Relaxed crystal structures

Hf2WRe3 (P63/mmc), relaxed in PBE:
{"group": "P6_3/mmc", "cell": {"a": 5.33, "c": 8.611}, "sites": [["Hf", "4f", "1/3", "2/3", 0.0619], ["W", "2a", 0, 0, 0], ["Re", "6h", 0.828, 0.656, 0.25]]}

MgIr2 (P63/mmc), relaxed in PBE:
{"group": "P6_3/mmc", "cell": {"a": 5.208, "c": 8.436}, "sites": [["Mg", "4f", "1/3", "2/3", 0.0692], ["Ir", "2a", 0, 0, 0], ["Ir", "6h", 0.828, 0.656, 0.25]]}

Hf2WOs3 (P63/mmc), relaxed in PBE:
{"group": "P6_3/mmc", "cell": {"a": 5.36, "c": 8.303}, "sites": [["Hf", "4f", "1/3", "2/3", 0.0614], ["W", "2a", 0, 0, 0], ["Os", "6h", 0.8266, 0.6532, 0.25]]}

Zr2Re3Os (P63/mmc), relaxed in PBE:
{"group": "P6_3/mmc", "cell": {"a": 5.236, "c": 8.785}, "sites": [["Zr", "4f", "1/3", "2/3", 0.063], ["Os", "2a", 0, 0, 0], ["Re", "6h", 0.8286, 0.6572, 0.25]]}

Y2ReOs3 (P63/mmc), relaxed in PBE:
{"group": "P6_3/mmc", "cell": {"a": 5.434, "c": 8.567}, "sites": [["Y", "4f", "1/3", "2/3", 0.0655], ["Re", "2a", 0, 0, 0], ["Os", "6h", 0.8274, 0.6548, 0.25]]}

Sm2ReOs3 (P63/mmc), relaxed in PBE:
{"group": "P6_3/mmc", "cell": {"a": 5.509, "c": 8.566}, "sites": [["Sm", "4f", "1/3", "2/3", 0.066], ["Re", "2a", 0, 0, 0], ["Os", "6h", 0.8283, 0.6566, 0.25]]}

Tb2ReOs3 (P63/mmc), relaxed in PBE:
{"group": "P6_3/mmc", "cell": {"a": 5.451, "c": 8.551}, "sites": [["Tb", "4f", "1/3", "2/3", 0.0655], ["Re", "2a", 0, 0, 0], ["Os", "6h", 0.8275, 0.655, 0.25]]}
